Relaxed surfaces of SnCrF7 (Imma)

Miller indices refer to the conventional cell with roughly a = 7.2 Å, b = 11.0 Å, c = 6.8 Å. A slab's termination, or an adsorbate's site, needn't be the most stable one. Unless it was free, the lattice is the bulk crystal's, which may come from another functional.

A (010) slab (4 Cr, 28 F and 4 Sn atoms), relaxed in HSE06+D4 with the first 24 atoms held:
36
Lattice="6.7292 0 0 0 7.2411 0 0 0 25.3407" pbc="T T F"
F 6.075 3.523 5.548
Cr 5.84 3.524 7.271
F 6.706 1.632 7.407
F 4.25 2.31 7.381
F 4.249 4.734 7.38
F 6.704 5.415 7.406
F 2.025 7.142 8.138
F 1.59 3.524 8.189
Sn 0.159 7.144 8.457
Sn 3.404 3.522 8.739
F 5.054 7.143 8.899
F 5.338 3.524 9.262
F 0.484 1.238 10.035
F 0.484 5.808 10.035
F 3.066 2.115 10.127
F 3.066 4.93 10.127
F 1.093 3.523 11.303
Cr 1.684 1.713 11.418
Cr 1.684 5.333 11.418
F 2.276 7.143 11.533
F 0.302 1.31 12.709
F 0.302 5.735 12.71
F 2.885 2.188 12.801
F 2.884 4.858 12.801
F 5.139 3.523 13.707
F 4.754 7.143 13.795
Sn 0.011 7.143 14.161
Sn 3.363 3.523 14.299
F 2.046 7.143 14.341
F 1.571 3.523 14.836
F 6.452 1.276 15.428
F 3.671 1.843 15.407
F 3.67 5.203 15.407
F 6.452 5.77 15.428
Cr 3.588 7.144 15.428
F 2.989 7.144 17.048

A (010) slab with CO added as an adsorbate (1 C, 4 Cr, 28 F, 1 O and 4 Sn atoms), relaxed in HSE06+D4 with the first 24 atoms held:
38
Lattice="6.7292 0 0 0 7.2411 0 0 0 25.3407" pbc="T T F"
F 6.075 3.523 5.548
Cr 5.84 3.524 7.271
F 6.706 1.632 7.407
F 4.25 2.31 7.381
F 4.249 4.734 7.38
F 6.704 5.415 7.406
F 2.025 7.142 8.138
F 1.59 3.524 8.189
Sn 0.159 7.144 8.457
Sn 3.404 3.522 8.739
F 5.054 7.143 8.899
F 5.338 3.524 9.262
F 0.484 1.238 10.035
F 0.484 5.808 10.035
F 3.066 2.115 10.127
F 3.066 4.93 10.127
F 1.093 3.523 11.303
Cr 1.684 1.713 11.418
Cr 1.684 5.333 11.418
F 2.276 7.143 11.533
F 0.302 1.31 12.709
F 0.302 5.735 12.71
F 2.885 2.188 12.801
F 2.884 4.858 12.801
F 5.122 3.523 13.83
F 4.884 7.143 14.05
Sn 0.158 7.143 14.206
F 2.179 7.143 14.176
Sn 3.314 3.523 14.308
F 1.515 3.523 14.797
F 0.197 1.299 15.48
F 3.576 1.859 15.474
F 3.577 5.187 15.475
F 0.198 5.747 15.481
Cr 3.593 7.143 15.522
F 4.77 7.144 16.832
C 2.142 7.143 17.101
O 1.527 7.142 18.028
